Relaxed surfaces of NiSb2 (Pnnm)

Miller indices refer to the conventional cell with roughly a = 5.2 Å, b = 6.3 Å, c = 3.8 Å. A slab's termination, or an adsorbate's site, needn't be the most stable one. Unless it was free, the lattice is the bulk crystal's, which may come from another functional.

A (101) slab with H added as an adsorbate (HNi6Sb12), relaxed in RPBE with the first 10 atoms held:
19
Lattice="6.4195 0 0 0 6.5807 0 0 0 21.9615" pbc="T T F"
Sb 5.46 0.879 6.13
Sb 4.17 4.169 6.13
Ni 6.372 3.111 6.967
Ni 3.257 6.402 6.967
Sb 2.345 2.169 7.224
Sb 0.865 5.46 7.224
Sb 5.48 2.349 9.16
Sb 4.149 5.639 9.16
Ni 3.21 1.387 9.731
Ni 0 4.677 9.731
Sb 0.921 0.435 10.303
Sb 2.269 3.686 10.294
Sb 4.097 0.985 12.275
Sb 5.522 4.241 12.309
Ni 0.031 0.032 12.626
Ni 3.148 3.312 12.644
Sb 0.942 2.273 13.421
Sb 2.253 5.585 13.377
H 2.502 5.848 15.08

A (101) slab with Cl added as an adsorbate (ClNi6Sb12), relaxed in RPBE with the first 10 atoms held:
19
Lattice="6.4195 0 0 0 6.5807 0 0 0 21.9615" pbc="T T F"
Sb 5.46 0.879 6.13
Sb 4.17 4.169 6.13
Ni 6.372 3.111 6.967
Ni 3.257 6.402 6.967
Sb 2.345 2.169 7.224
Sb 0.865 5.46 7.224
Sb 5.48 2.349 9.16
Sb 4.149 5.639 9.16
Ni 3.21 1.387 9.731
Ni 0 4.677 9.731
Sb 2.268 3.728 10.374
Sb 0.929 0.417 10.498
Sb 4.126 1.056 12.214
Sb 5.687 4.277 12.249
Ni 3.289 3.434 12.622
Ni 0.085 0.134 12.873
Sb 2.388 5.642 13.453
Sb 1.142 2.442 13.555
Cl 5.55 6.519 14.951

A (101) slab with CH3 added as an adsorbate (CH3Ni6Sb12), relaxed in RPBE with the first 10 atoms held:
22
Lattice="6.4195 0 0 0 6.5807 0 0 0 21.9615" pbc="T T F"
Sb 5.46 0.879 6.13
Sb 4.17 4.169 6.13
Ni 6.372 3.111 6.967
Ni 3.257 6.402 6.967
Sb 2.345 2.169 7.224
Sb 0.865 5.46 7.224
Sb 5.48 2.349 9.16
Sb 4.149 5.639 9.16
Ni 3.21 1.387 9.731
Ni 0 4.677 9.731
Sb 0.924 0.431 10.307
Sb 2.265 3.688 10.293
Sb 4.099 0.974 12.276
Sb 5.52 4.237 12.305
Ni 0.038 0.023 12.632
Ni 3.147 3.305 12.635
Sb 0.942 2.269 13.408
Sb 2.256 5.574 13.398
C 2.564 5.775 15.58
H 3.578 5.435 15.819
H 2.427 0.243 15.867
H 1.822 5.142 16.081

A (101) slab with H added as an adsorbate (HNi6Sb12), relaxed in r2SCAN with the first 10 atoms held:
19
Lattice="6.3104 0 0 0 6.4659 0 0 0 21.8683" pbc="T T F"
Sb 5.374 0.869 6.131
Sb 4.092 4.102 6.131
Ni 6.263 3.062 6.936
Ni 3.203 6.295 6.936
Sb 2.3 2.137 7.192
Sb 0.856 5.37 7.192
Sb 5.395 2.399 9.118
Sb 4.071 5.632 9.118
Ni 3.155 1.45 9.684
Ni 0 4.683 9.684
Sb 0.915 0.513 10.32
Sb 2.234 3.742 10.327
Sb 4.038 1.133 12.194
Sb 5.516 4.31 12.2
Ni 3.158 3.464 12.578
Ni 0.053 0.208 12.655
Sb 1.014 2.454 13.428
Sb 2.276 5.661 13.356
H 5.748 6.456 13.974

A (101) slab with H added as an adsorbate (HNi6Sb12), relaxed in r2SCAN with the first 10 atoms held:
19
Lattice="6.3104 0 0 0 6.4659 0 0 0 21.8683" pbc="T T F"
Sb 5.374 0.869 6.131
Sb 4.092 4.102 6.131
Ni 6.263 3.062 6.936
Ni 3.203 6.295 6.936
Sb 2.3 2.137 7.192
Sb 0.856 5.37 7.192
Sb 5.395 2.399 9.118
Sb 4.071 5.632 9.118
Ni 3.155 1.45 9.684
Ni 0 4.683 9.684
Sb 0.903 0.512 10.248
Sb 2.233 3.713 10.262
Sb 4.041 1.136 12.201
Sb 5.429 4.341 12.256
Ni 0.046 0.207 12.553
Ni 3.1 3.425 12.578
Sb 0.937 2.406 13.335
Sb 2.23 5.664 13.293
H 2.493 5.936 14.968

A (101) slab with Cl added as an adsorbate (ClNi6Sb12), relaxed in r2SCAN with the first 10 atoms held:
19
Lattice="6.3104 0 0 0 6.4659 0 0 0 21.8683" pbc="T T F"
Sb 5.374 0.869 6.131
Sb 4.092 4.102 6.131
Ni 6.263 3.062 6.936
Ni 3.203 6.295 6.936
Sb 2.3 2.137 7.192
Sb 0.856 5.37 7.192
Sb 5.395 2.399 9.118
Sb 4.071 5.632 9.118
Ni 3.155 1.45 9.684
Ni 0 4.683 9.684
Sb 0.907 0.511 10.261
Sb 2.23 3.716 10.262
Sb 4.054 1.115 12.206
Sb 5.436 4.311 12.251
Ni 0.053 0.18 12.554
Ni 3.101 3.396 12.56
Sb 0.946 2.372 13.344
Sb 2.225 5.614 13.254
Cl 2.57 5.903 15.598

A (101) slab with Cl added as an adsorbate (ClNi6Sb12), relaxed in r2SCAN with the first 10 atoms held:
19
Lattice="6.3104 0 0 0 6.4659 0 0 0 21.8683" pbc="T T F"
Sb 5.374 0.869 6.131
Sb 4.092 4.102 6.131
Ni 6.263 3.062 6.936
Ni 3.203 6.295 6.936
Sb 2.3 2.137 7.192
Sb 0.856 5.37 7.192
Sb 5.395 2.399 9.118
Sb 4.071 5.632 9.118
Ni 3.155 1.45 9.684
Ni 0 4.683 9.684
Sb 2.23 3.746 10.327
Sb 0.912 0.503 10.421
Sb 4.064 1.231 12.135
Sb 5.571 4.384 12.177
Ni 3.215 3.566 12.555
Ni 0.087 0.311 12.761
Sb 2.356 5.748 13.371
Sb 1.103 2.594 13.471
Cl 5.5 0.062 14.816
